Relaxed structures: Fm-3m NaF(100) on Fm-3m MgO(100)

4 cells of NaF(100) on 5 of MgO(100), with [01-1] along [01-3]; the film is strained by +2.9% and +2.9% in the plane and −0.8% along its normal. The learned potential PET-MAD placed the film on the substrate, for up to three pairs of terminations. DFT then relaxed up to 6 Å on each side of the interface, with the rest of the substrate held and the rest of the film rigid, and the same atoms of each slab alone.

The interface (32 F, 45 Mg, 32 Na and 45 O atoms), relaxed in r2SCAN+rVV10:
154
Lattice="2.9591 5.9181 0 -5.9181 2.9591 0 0 0 50.4" pbc="T T F"
O -1.482 1.479 7.55
Mg -2.962 2.959 7.566
Mg -0.003 2.959 7.566
O -4.441 4.438 7.55
O -1.482 4.438 7.55
O 1.477 4.438 7.55
Mg -2.962 5.918 7.566
Mg -0.003 5.918 7.566
Mg 2.956 5.918 7.566
O -1.482 7.397 7.55
Mg -1.482 1.479 9.654
O -2.962 2.958 9.673
O -0.003 2.959 9.673
Mg -4.441 4.439 9.654
Mg -1.482 4.439 9.654
Mg 1.477 4.439 9.654
O -2.962 5.918 9.673
O -0.003 5.918 9.673
O 2.956 5.918 9.673
Mg -1.482 7.397 9.654
Mg -2.961 2.959 11.749
Mg -0.002 2.959 11.749
Mg -2.961 5.918 11.749
Mg -0.002 5.918 11.749
Mg 2.957 5.918 11.749
O -1.481 1.479 11.766
O -4.44 4.438 11.766
O -1.481 4.438 11.766
O 1.478 4.438 11.766
O -1.481 7.397 11.766
O 0 0 13.849
Mg -1.48 1.48 13.849
O -2.959 2.959 13.849
O 0 2.959 13.849
Mg -4.439 4.439 13.849
Mg -1.48 4.439 13.849
Mg 1.48 4.439 13.849
O -2.959 5.918 13.849
O 0 5.918 13.849
Mg -1.48 7.398 13.849
Mg 0 0 15.941
O -1.48 1.48 15.941
Mg -2.959 2.959 15.941
Mg 0 2.959 15.941
O -4.439 4.439 15.941
O -1.48 4.439 15.941
O 1.48 4.439 15.941
Mg -2.959 5.918 15.941
Mg 0 5.918 15.941
O -1.48 7.398 15.941
O 0 0 18.034
Mg -1.48 1.48 18.034
O -2.959 2.959 18.034
O 0 2.959 18.034
Mg -4.439 4.439 18.034
Mg -1.48 4.439 18.034
Mg 1.48 4.439 18.034
O -2.959 5.918 18.034
O 0 5.918 18.034
Mg -1.48 7.398 18.034
Mg -0.005 0.002 20.131
O -1.484 1.482 20.132
Mg -2.958 2.965 20.132
Mg -0.002 2.955 20.132
O -4.439 4.439 20.134
O -1.476 4.438 20.132
O 1.478 4.434 20.134
Mg -2.954 5.916 20.131
Mg 0 5.918 20.131
O -1.478 7.402 20.134
Mg -1.49 1.503 22.245
O -0.007 2.949 22.246
O -2.952 2.972 22.246
Mg -4.439 4.44 22.242
Mg -1.469 4.418 22.245
Mg 1.464 4.417 22.228
O -2.944 5.914 22.215
O 0.001 5.918 22.226
O 2.943 5.923 22.214
Mg -1.464 7.419 22.227
Mg -2.925 5.932 24.242
Mg 2.927 5.904 24.237
O -4.442 4.439 24.344
O 1.494 4.407 24.335
Mg 0.002 5.919 24.271
O -1.491 7.43 24.327
O -1.516 1.458 24.409
O -1.444 4.464 24.411
Mg 0.014 2.908 24.458
Mg -2.979 3.013 24.45
F -0.002 2.477 26.774
F -2.988 3.48 26.78
Na -2.089 1.459 26.93
Na -0.916 4.513 26.925
Na -5.102 2.86 27.027
Na -3.826 6.108 27.02
F 1.538 5.315 27.117
F -1.607 6.583 27.116
Na -0.033 2.269 29.232
Na -2.977 3.717 29.231
F -2.225 1.536 29.255
F -5.18 3.026 29.264
F -0.786 4.447 29.253
Na 1.441 5.227 29.297
F -3.752 5.92 29.263
Na -1.493 6.674 29.293
Na -2.243 1.525 31.536
F -0.029 2.256 31.534
Na -5.201 3.004 31.533
F -2.984 3.733 31.534
Na -0.773 4.465 31.535
F 1.451 5.214 31.541
Na -3.732 5.944 31.534
F -1.506 6.692 31.539
F -2.247 1.516 33.806
Na -0.028 2.256 33.806
F -5.206 2.996 33.806
Na -2.987 3.736 33.806
F -0.767 4.475 33.806
Na 1.452 5.215 33.806
F -3.727 5.955 33.806
Na -1.507 6.695 33.806
Na -2.247 1.516 36.06
F -0.028 2.256 36.06
Na -5.206 2.996 36.06
F -2.987 3.736 36.06
Na -0.767 4.475 36.06
F 1.452 5.215 36.06
Na -3.727 5.955 36.06
F -1.507 6.695 36.06
F -2.247 1.516 38.315
Na -0.028 2.256 38.315
F -5.206 2.996 38.315
Na -2.987 3.736 38.315
F -0.767 4.475 38.315
Na 1.452 5.215 38.315
F -3.727 5.955 38.315
Na -1.507 6.695 38.315
Na -2.241 1.52 40.587
F -0.023 2.26 40.583
Na -5.2 3 40.587
F -2.982 3.739 40.583
Na -0.762 4.479 40.587
F 1.457 5.219 40.583
Na -3.721 5.959 40.587
F -1.502 6.698 40.583
Na -0.029 2.255 42.842
Na -2.988 3.735 42.842
Na 1.451 5.214 42.842
Na -1.508 6.694 42.842
F -2.247 1.516 42.872
F -5.206 2.995 42.872
F -0.768 4.475 42.872
F -3.727 5.954 42.872

The strained slab of Fm-3m NaF(100) alone (32 F and 32 Na atoms), relaxed in r2SCAN+rVV10:
64
Lattice="2.9591 5.9181 0 -5.9181 2.9591 0 0 0 30.24" pbc="T T F"
Na -2.252 1.517 7.203
F -0.033 2.256 7.172
Na -5.212 2.996 7.201
F -2.992 3.736 7.172
Na -0.77 4.474 7.204
F 1.45 5.214 7.173
Na -3.729 5.951 7.2
F -1.51 6.693 7.173
F -2.252 1.516 9.463
Na -0.033 2.254 9.46
F -5.21 2.997 9.464
Na -2.988 3.734 9.457
F -0.773 4.476 9.465
Na 1.447 5.215 9.459
F -3.732 5.957 9.463
Na -1.513 6.694 9.462
Na -2.254 1.518 11.731
F -0.031 2.26 11.734
Na -5.211 3.002 11.733
F -2.989 3.74 11.732
Na -0.773 4.481 11.732
F 1.448 5.219 11.732
Na -3.729 5.962 11.733
F -1.51 6.7 11.733
F -2.248 1.52 14.002
Na -0.029 2.26 14.002
F -5.207 2.999 14.002
Na -2.988 3.739 14.002
F -0.769 4.479 14.002
Na 1.451 5.219 14.002
F -3.728 5.959 14.002
Na -1.508 6.698 14.002
Na -2.248 1.52 16.256
F -0.029 2.26 16.256
Na -5.207 2.999 16.256
F -2.988 3.739 16.256
Na -0.769 4.479 16.256
F 1.451 5.219 16.256
Na -3.728 5.959 16.256
F -1.508 6.698 16.256
F -2.248 1.52 18.51
Na -0.029 2.26 18.51
F -5.207 2.999 18.51
Na -2.988 3.739 18.51
F -0.769 4.479 18.51
Na 1.451 5.219 18.51
F -3.728 5.959 18.51
Na -1.508 6.698 18.51
Na -2.242 1.524 20.783
F -0.024 2.263 20.779
Na -5.201 3.003 20.783
F -2.983 3.743 20.779
Na -0.763 4.483 20.783
F 1.456 5.222 20.779
Na -3.722 5.963 20.783
F -1.503 6.702 20.779
Na -0.03 2.259 23.038
Na -2.989 3.738 23.038
Na 1.45 5.218 23.038
Na -1.509 6.697 23.038
F -2.248 1.52 23.068
F -5.207 2.999 23.068
F -0.769 4.479 23.068
F -3.728 5.958 23.068
